Relaxed structures from a DFT study of a free-standing (001) film of 7 cation layers cut from tetragonal (P42/nmc) ZrO2; indexed on a 3.6 × 3.6 × 5.2 Å cell, bare

They can include metastable forms, forms that only their symmetry keeps from distorting, and reference structures, such as a clean host or a free molecule. Many lattices were held, and may come from another functional. Learned potentials proposed many of the starting structures, and made any amorphous part.

A film (28 O and 14 Zr atoms), relaxed in r2SCAN+rVV10:
42
Lattice="5.0837 0 0 0 5.0837 0 0 0 31.6" pbc="T T F"
O 1.241 1.271 6.978
O 3.783 3.812 6.978
Zr 2.512 0 7.918
Zr 5.054 2.542 7.918
O 3.784 1.269 8.855
O 1.242 3.811 8.855
O 1.242 1.27 9.592
O 3.784 3.812 9.592
Zr 5.05 0.003 10.564
Zr 2.508 2.545 10.564
O 3.781 1.275 11.563
O 1.239 3.817 11.563
O 1.238 1.275 12.18
O 3.78 3.817 12.18
Zr 5.045 2.54 13.187
Zr 2.503 5.082 13.187
O 3.775 1.27 14.203
O 1.233 3.812 14.203
O 1.233 1.27 14.782
O 3.775 3.812 14.782
Zr 2.506 2.539 15.8
Zr 5.047 5.081 15.8
O 3.776 1.268 16.818
O 1.234 3.81 16.818
O 1.234 1.268 17.398
O 3.776 3.81 17.398
Zr 5.047 2.54 18.414
Zr 2.505 5.082 18.414
O 3.78 1.265 19.42
O 1.238 3.807 19.42
O 1.239 1.265 20.037
O 3.78 3.807 20.037
Zr 2.508 2.537 21.036
Zr 5.05 5.079 21.036
O 3.778 1.265 22.008
O 1.237 3.807 22.008
O 1.237 1.266 22.746
O 3.779 3.807 22.746
Zr 5.051 2.538 23.681
Zr 2.509 5.079 23.681
O 3.78 1.266 24.622
O 1.238 3.808 24.622
